Relaxed structures: Cu3Sn with Fe on 9 of 30 Cu sites and Al on 2 of 10 Sn sites

The cell and atoms relaxed within their starting symmetry. The learned potential PET-MAD chose the sites of any additives.

The crystal (Al2Cu21Fe9Sn8), relaxed in r2SCAN:
{"group": "Pm", "cell": {"a": 5.428, "b": 4.288, "c": 23.702, "beta": 96.57}, "sites": [["Al", "1a", 0.6395, 0, 0.2681], ["Al", "1b", 0.157, 0.5, 0.3327], ["Cu", "1a", 0.03, 0, 0.5629], ["Cu", "1a", 0.0321, 0, 0.0654], ["Cu", "1a", 0.1331, 0, 0.7686], ["Cu", "1a", 0.2233, 0, 0.4543], ["Cu", "1a", 0.226, 0, 0.9726], ["Cu", "1a", 0.33, 0, 0.6561], ["Cu", "1a", 0.4314, 0, 0.862], ["Cu", "1a", 0.5371, 0, 0.5643], ["Cu", "1a", 0.6357, 0, 0.7681], ["Cu", "1a", 0.7468, 0, 0.9723], ["Cu", "1a", 0.9377, 0, 0.3601], ["Cu", "1b", 0.0677, 0.5, 0.6258], ["Cu", "1b", 0.17, 0.5, 0.831], ["Cu", "1b", 0.2603, 0.5, 0.0359], ["Cu", "1b", 0.5648, 0.5, 0.6274], ["Cu", "1b", 0.6609, 0.5, 0.831], ["Cu", "1b", 0.7667, 0.5, 0.5332], ["Cu", "1b", 0.7754, 0.5, 0.0356], ["Cu", "1b", 0.869, 0.5, 0.739], ["Cu", "1b", 0.9643, 0.5, 0.4244], ["Cu", "1b", 0.9722, 0.5, 0.9435], ["Fe", "1a", 0.1358, 0, 0.2635], ["Fe", "1a", 0.333, 0, 0.1749], ["Fe", "1a", 0.4317, 0, 0.3604], ["Fe", "1a", 0.8415, 0, 0.1757], ["Fe", "1b", 0.3724, 0.5, 0.2434], ["Fe", "1b", 0.4592, 0.5, 0.4209], ["Fe", "1b", 0.5738, 0.5, 0.1572], ["Fe", "1b", 0.6525, 0.5, 0.3325], ["Fe", "1b", 0.8698, 0.5, 0.2406], ["Sn", "1a", 0.5375, 0, 0.075], ["Sn", "1a", 0.7266, 0, 0.4609], ["Sn", "1a", 0.8362, 0, 0.6655], ["Sn", "1a", 0.9349, 0, 0.8691], ["Sn", "1b", 0.0679, 0.5, 0.1381], ["Sn", "1b", 0.266, 0.5, 0.5258], ["Sn", "1b", 0.3636, 0.5, 0.7288], ["Sn", "1b", 0.4667, 0.5, 0.9335]]}
